Relaxed structures: Fm-3m Cu(100) on Pm-3m RbAu(100)

5 cells of Cu(100) on 2 of RbAu(100), with [031] along [011]; the film is strained by +1.4% and +1.4% in the plane and −2.0% along its normal. The learned potential PET-MAD placed the film on the substrate, for up to three pairs of terminations. DFT then relaxed up to 6 Å on each side of the interface, with the rest of the substrate held and the rest of the film rigid, and the same atoms of each slab alone.

The interface (Au12Cu35Rb12), relaxed in r2SCAN+rVV10:
59
Lattice="4.0465 4.0465 0 -4.0465 4.0465 0 0 0 50.4" pbc="T T F"
Au 2.018 2.019 7.624
Rb 0.005 4.049 9.283
Rb -0.001 8.09 9.286
Au 2.018 6.073 11.279
Au 2.018 2.022 11.359
Rb 0 0 13.305
Rb 0 4.046 13.305
Au -2.023 2.023 15.329
Au 2.023 2.023 15.329
Rb 0 0 17.352
Rb 0 4.046 17.352
Au -2.023 2.023 19.375
Au 2.023 2.023 19.375
Rb 0 0 21.398
Rb 0 4.046 21.398
Au -2.023 2.023 23.422
Au 2.023 2.023 23.422
Rb 0 0 25.445
Rb 0 4.046 25.445
Au -1.983 6.026 27.362
Au 1.915 6.159 27.642
Rb 0.042 3.983 29.285
Rb 3.94 4.143 29.275
Au 1.88 6.182 30.722
Cu 1.862 2.134 32.513
Cu -0.524 2.942 32.526
Cu -2.988 3.792 32.52
Cu 2.67 4.52 32.518
Cu 0.204 5.377 32.512
Cu 0.243 1.319 34.232
Cu 1.048 3.756 34.231
Cu -1.368 4.563 34.232
Cu -0.564 6.996 34.231
Cu 1.861 6.18 34.263
Cu 1.862 2.135 35.98
Cu -0.561 2.942 35.981
Cu -2.991 3.758 35.982
Cu 2.669 4.558 35.982
Cu 0.239 5.375 35.983
Cu 0.243 1.326 37.73
Cu 1.053 3.754 37.73
Cu -1.375 4.563 37.73
Cu 1.862 6.182 37.73
Cu -0.566 6.991 37.73
Cu 1.862 2.135 39.446
Cu -0.566 2.945 39.446
Cu -2.994 3.754 39.446
Cu 2.671 4.563 39.446
Cu 0.243 5.372 39.446
Cu 0.242 1.324 41.192
Cu 1.051 3.752 41.192
Cu -1.377 4.561 41.192
Cu 1.86 6.18 41.192
Cu -0.568 6.989 41.192
Cu 1.861 2.132 42.875
Cu -0.567 2.942 42.875
Cu -2.995 3.751 42.875
Cu 2.67 4.56 42.875
Cu 0.242 5.369 42.875

The strained slab of Fm-3m Cu(100) alone (Cu35), relaxed in r2SCAN+rVV10:
35
Lattice="4.0465 4.0465 0 -4.0465 4.0465 0 0 0 24" pbc="T T F"
Cu 1.855 2.137 6.825
Cu -0.573 2.947 6.825
Cu -3.001 3.755 6.825
Cu 2.664 4.565 6.825
Cu 0.236 5.375 6.825
Cu 0.236 1.328 8.515
Cu 1.045 3.756 8.515
Cu -1.382 4.565 8.515
Cu 1.855 6.184 8.516
Cu -0.573 6.994 8.516
Cu 1.855 2.138 10.261
Cu -0.573 2.947 10.261
Cu -3.001 3.756 10.261
Cu 2.664 4.566 10.261
Cu 0.236 5.375 10.261
Cu 0.237 1.329 12.002
Cu 1.046 3.756 12.002
Cu -1.382 4.566 12.002
Cu 1.855 6.184 12.002
Cu -0.573 6.994 12.002
Cu 1.855 2.138 13.717
Cu -0.573 2.947 13.717
Cu -3.001 3.757 13.717
Cu 2.664 4.566 13.717
Cu 0.236 5.375 13.717
Cu 0.235 1.327 15.463
Cu 1.044 3.754 15.463
Cu -1.384 4.564 15.463
Cu 1.853 6.182 15.463
Cu -0.575 6.992 15.463
Cu 1.854 2.135 17.146
Cu -0.574 2.944 17.146
Cu -3.002 3.754 17.146
Cu 2.663 4.563 17.146
Cu 0.235 5.372 17.146

The interface (Au12Cu35Rb12), relaxed in r2SCAN+rVV10:
59
Lattice="4.0465 4.0465 0 -4.0465 4.0465 0 0 0 50.4" pbc="T T F"
Rb 0.006 8.079 6.753
Au -2.017 2.019 8.535
Au 2.012 2.031 8.535
Rb -0.004 4.046 10.433
Rb 0 8.088 10.572
Au -2.023 2.023 12.504
Au 2.023 2.023 12.504
Rb 0 0 14.527
Rb 0 4.046 14.527
Au -2.023 2.023 16.551
Au 2.023 2.023 16.551
Rb 0 0 18.574
Rb 0 4.046 18.574
Au -2.023 2.023 20.597
Au 2.023 2.023 20.597
Rb 0 0 22.62
Rb 0 4.046 22.62
Au -2.023 2.023 24.644
Au 2.023 2.023 24.644
Rb 0.009 4.039 26.541
Rb 4.032 4.05 26.713
Au -2.036 2.049 28.463
Au -2.009 6.035 28.462
Rb 0.037 4.021 30.305
Cu 0.304 7.37 33.346
Cu 1.12 1.711 33.352
Cu -1.316 2.517 33.366
Cu 1.924 4.141 33.374
Cu -0.509 4.952 33.408
Cu -0.498 0.898 35.057
Cu 0.305 3.32 35.063
Cu -2.134 4.135 35.062
Cu 1.118 5.761 35.067
Cu -1.315 6.573 35.065
Cu 1.115 1.709 36.81
Cu -1.312 2.518 36.808
Cu 1.923 4.139 36.808
Cu -0.506 4.945 36.805
Cu 0.303 7.375 36.811
Cu -0.505 0.9 38.554
Cu 0.304 3.328 38.554
Cu -2.123 4.137 38.554
Cu 1.114 5.756 38.554
Cu -1.314 6.565 38.554
Cu 1.114 1.71 40.27
Cu -1.314 2.519 40.27
Cu 1.923 4.138 40.27
Cu -0.505 4.947 40.27
Cu 0.305 7.375 40.27
Cu -0.506 0.898 42.016
Cu 0.303 3.326 42.016
Cu -2.125 4.135 42.016
Cu 1.112 5.754 42.016
Cu -1.316 6.563 42.016
Cu 1.113 1.706 43.698
Cu -1.315 2.516 43.698
Cu 1.922 4.134 43.698
Cu -0.506 4.944 43.698
Cu 0.304 7.372 43.698
